Relaxed point defects in Tm8Ru3Pt21 (Fm-3m)

Each is one defect in a periodic cell, named by the atoms that it adds and removes. Nearby atoms may have rearranged, and its site needn't be the most stable one. Unless it was free, the lattice is the bulk crystal's, which may come from another functional.

One interstitial B atom (BPt42Ru6Tm16), relaxed in r2SCAN with the lattice free:
65
Lattice="-8.1105 0 8.1105 0 -8.1105 8.1105 16.2211 16.2211 -16.2211" pbc="T T T"
Pt 12.168 12.165 -10.141
Pt 12.195 10.136 -8.116
Pt 10.139 12.192 -8.116
Pt 8.113 8.11 -6.076
Pt 12.195 8.11 -6.09
Tm 10.136 10.133 -6.093
Pt 8.113 12.192 -6.09
Pt 12.168 6.085 -4.061
Pt 6.088 12.165 -4.061
Pt 8.113 6.084 -4.034
Pt 6.087 8.11 -4.034
Pt 10.139 8.11 -4.034
Pt 8.113 10.136 -4.034
Ru 8.113 8.11 -2.08
Pt 4.058 4.055 -2.031
Pt 8.113 4.082 -2.031
Tm 6.095 6.092 -2.024
Tm 10.131 6.092 -2.024
Pt 4.085 8.11 -2.031
Tm 6.095 10.128 -2.024
Pt 4.031 2.025 -0.006
Pt 8.113 2.039 -0.006
Pt 2.028 4.028 -0.006
Pt 6.087 4.082 -0.006
Ru 8.113 6.035 -0.006
Pt 4.085 6.084 -0.006
Pt 2.042 8.11 -0.006
Ru 6.038 8.11 -0.006
B 8.113 8.11 -0.006
Pt 4.031 0 2.02
Tm 2.021 2.018 2.012
Tm 6.09 2.022 2.017
Pt 0.003 4.028 2.02
Pt 4.058 4.055 2.02
Tm 2.025 6.087 2.017
Tm 6.095 6.092 2.012
Ru 0.003 0 2.069
Pt 0.003 -2.026 4.023
Pt 4.058 -2.026 4.05
Pt -2.023 0 4.023
Pt 2.028 0 4.023
Pt 0.003 2.025 4.023
Pt 4.058 2.025 4.05
Pt -2.023 4.055 4.05
Pt 2.028 4.055 4.05
Pt 0.003 -4.082 6.079
Tm -2.02 -2.023 6.082
Tm 2.025 -2.023 6.082
Pt -4.079 0 6.079
Pt 0.003 0 6.065
Tm -2.02 2.022 6.082
Tm 2.025 2.022 6.082
Ru 0.003 -6.036 8.105
Pt -2.023 -4.082 8.105
Pt -4.079 -2.026 8.105
Pt 0.003 -2.04 8.105
Ru -6.033 0 8.105
Pt -2.037 0 8.105
Tm -2.015 -6.093 10.123
Pt -4.053 -4.056 10.13
Tm -6.09 -2.018 10.123
Tm -2.02 -2.023 10.128
Pt -4.053 -6.086 12.16
Pt -6.083 -4.056 12.16
Tm -6.09 -6.093 14.198
